Relaxed structures: R-3 CaPdF6(11-20) on R-3c InF3(11-20)

1 cell of CaPdF6(11-20) on 1 of InF3(11-20), with [1-10-1] along [1-10-1]; the film is strained by +0.8% and +0.5% in the plane and −0.4% along its normal. The learned potential PET-MAD placed the film on the substrate, for up to three pairs of terminations. DFT then relaxed up to 6 Å on each side of the interface, with the rest of the substrate held and the rest of the film rigid, and the same atoms of each slab alone.

The interface (8 Ca, 96 F, 16 In and 8 Pd atoms), relaxed in r2SCAN+rVV10:
128
Lattice="5.7461 0 0 1.2503 7.5689 0 0 0 56" pbc="T T F"
F 3.531 0.507 7.237
F 2.766 3.134 7.353
F 3.808 5.659 8.404
In 4.289 7.566 9.028
In 3.325 3.781 9.081
F 3.218 1.873 9.938
F 1.592 4.412 10.004
F 6.029 6.965 9.969
F 3.035 7.103 10.615
F 4.576 4.265 10.663
F 0.32 1.905 10.861
In 0.036 0.006 11.659
In 6.333 3.791 11.689
F 6.683 5.687 12.453
F 3.984 0.559 12.559
F 2.4 3.23 12.552
F 1.115 0.6 13.314
F 5.269 3.182 13.343
F 3.811 5.677 13.429
In 2.873 0 14.235
In 3.498 3.784 14.235
F 3.186 1.892 15.04
F 1.705 4.384 15.102
F 5.916 6.969 15.102
F 4.579 4.384 15.908
F 3.043 6.969 15.908
F 0.313 1.892 15.97
In 0 0 16.776
In 0.625 3.784 16.776
F 3.953 0.6 17.644
F 2.418 3.185 17.644
F 0.938 5.677 17.581
F 1.08 0.6 18.449
F 5.291 3.185 18.449
F 3.811 5.677 18.512
In 2.873 0 19.317
In 3.498 3.784 19.317
F 3.186 1.892 20.123
F 1.705 4.384 20.185
F 5.916 6.969 20.185
F 4.579 4.384 20.991
F 3.043 6.969 20.991
F 0.313 1.892 21.053
In 0 0 21.858
In 0.625 3.784 21.858
F 6.675 5.68 22.652
F 3.968 0.58 22.755
F 2.402 3.212 22.762
F 1.081 0.582 23.532
F 5.264 3.193 23.514
F 3.806 5.681 23.64
In 2.869 0.003 24.414
In 3.498 3.788 24.439
F 3.167 1.89 25.209
F 1.707 4.381 25.303
F 5.875 6.999 25.372
F 4.635 4.378 26.067
F 3.043 7.004 26.101
F 6.004 1.848 26.227
In 0.651 3.77 26.998
In 1.269 7.546 27.006
F 2.422 3.202 27.807
F 0.979 5.697 27.806
F 3.936 0.607 27.959
F 5.367 3.198 28.649
F 3.886 5.843 28.647
F 1.206 0.572 28.7
Pd 4.142 7.541 29.467
Ca 3.507 3.776 29.607
F 3.14 1.651 30.341
F 5.768 6.963 30.257
F 1.529 4.463 30.55
F 3.142 6.913 30.958
F 6.05 2.107 31.283
F 4.688 4.416 31.465
Ca 0.012 0.011 32.071
Pd 0.633 3.806 32.1
F 2.33 3.201 32.751
F 0.967 5.502 32.919
F 3.818 0.669 33.029
F 5.479 3.16 33.661
F 3.832 5.911 33.743
F 1.22 0.629 33.88
Pd 2.896 0.032 34.577
Ca 3.521 3.817 34.577
F 5.828 6.993 35.263
F 3.205 1.727 35.416
F 1.577 4.467 35.551
F 3.217 6.951 36.121
F 6.085 2.123 36.256
F 4.713 4.426 36.408
Ca 0.023 0.032 37.095
Pd 0.648 3.817 37.095
F 2.33 3.208 37.781
F 0.957 5.511 37.934
F 3.825 0.682 38.069
F 5.465 3.167 38.638
F 3.837 5.907 38.773
F 1.214 0.641 38.926
Pd 2.896 0.032 39.612
Ca 3.521 3.817 39.612
F 5.828 6.993 40.299
F 3.205 1.727 40.451
F 1.577 4.467 40.587
F 3.217 6.951 41.156
F 6.085 2.123 41.291
F 4.713 4.426 41.444
Ca 0.023 0.032 42.13
Pd 0.648 3.817 42.13
F 2.33 3.208 42.816
F 3.709 0.732 42.883
F 0.932 5.527 42.924
F 5.453 3.19 43.682
F 3.554 6.134 43.727
F 1.152 0.867 44.164
Pd 2.93 0.172 44.533
Ca 3.535 3.991 44.619
F 5.889 6.987 44.876
F 3.651 1.752 45.409
F 1.689 4.833 45.521
F 3.437 7.239 46.235
F 4.795 4.719 46.258
Ca 0.097 0.475 46.413
F 0.656 2.57 46.64
Pd 0.74 4.422 47.178
F 6.576 6.29 47.654
F 2.402 4.1 47.957
F 5.582 3.997 48.747

The strained slab of R-3 CaPdF6(11-20) alone (8 Ca, 48 F and 8 Pd atoms), relaxed in r2SCAN+rVV10:
64
Lattice="5.7461 0 0 1.2503 7.5689 0 0 0 34.56" pbc="T T F"
F 3.305 0.216 7.006
F 3.595 5.371 7.961
F 0.88 0.172 8.339
Pd 3.908 7.15 8.642
Ca 3.419 3.476 9.124
F 5.666 6.582 9.176
F 3.014 1.335 9.354
F 1.344 4.268 9.364
F 5.69 2.175 10.19
F 3.192 6.521 10.33
F 4.637 4.454 10.677
Ca 1.241 7.493 10.741
Pd 6.355 3.766 11.063
F 2.394 3.117 11.449
F 1.15 5.411 11.841
F 3.878 0.642 11.928
F 1.235 0.591 12.676
F 5.596 3.183 12.705
F 3.9 5.869 12.715
Pd 2.899 0.03 13.457
Ca 3.525 3.814 13.457
F 5.832 6.99 14.143
F 3.209 1.724 14.296
F 1.58 4.464 14.431
F 3.221 6.949 15.001
F 6.088 2.12 15.136
F 4.716 4.423 15.288
Ca 0.026 0.03 15.975
Pd 0.651 3.814 15.975
F 2.333 3.206 16.661
F 0.961 5.508 16.814
F 3.828 0.68 16.949
F 5.469 3.164 17.518
F 3.84 5.905 17.653
F 1.218 0.639 17.806
Pd 2.899 0.03 18.492
Ca 3.525 3.814 18.492
F 5.832 6.99 19.178
F 3.209 1.724 19.331
F 1.58 4.464 19.466
F 3.221 6.949 20.036
F 6.088 2.12 20.171
F 4.716 4.423 20.324
Ca 0.026 0.03 21.01
Pd 0.651 3.814 21.01
F 2.333 3.206 21.696
F 3.713 0.729 21.763
F 0.936 5.524 21.804
F 5.456 3.188 22.561
F 3.557 6.131 22.607
F 1.155 0.864 23.044
Pd 2.933 0.169 23.413
Ca 3.538 3.988 23.498
F 5.892 6.984 23.756
F 3.655 1.749 24.288
F 1.692 4.83 24.401
F 4.798 4.716 25.138
F 3.44 7.237 25.115
Ca 0.1 0.473 25.292
F 0.659 2.567 25.52
Pd 0.744 4.419 26.058
F 6.58 6.287 26.534
F 2.405 4.097 26.837
F 5.586 3.994 27.627
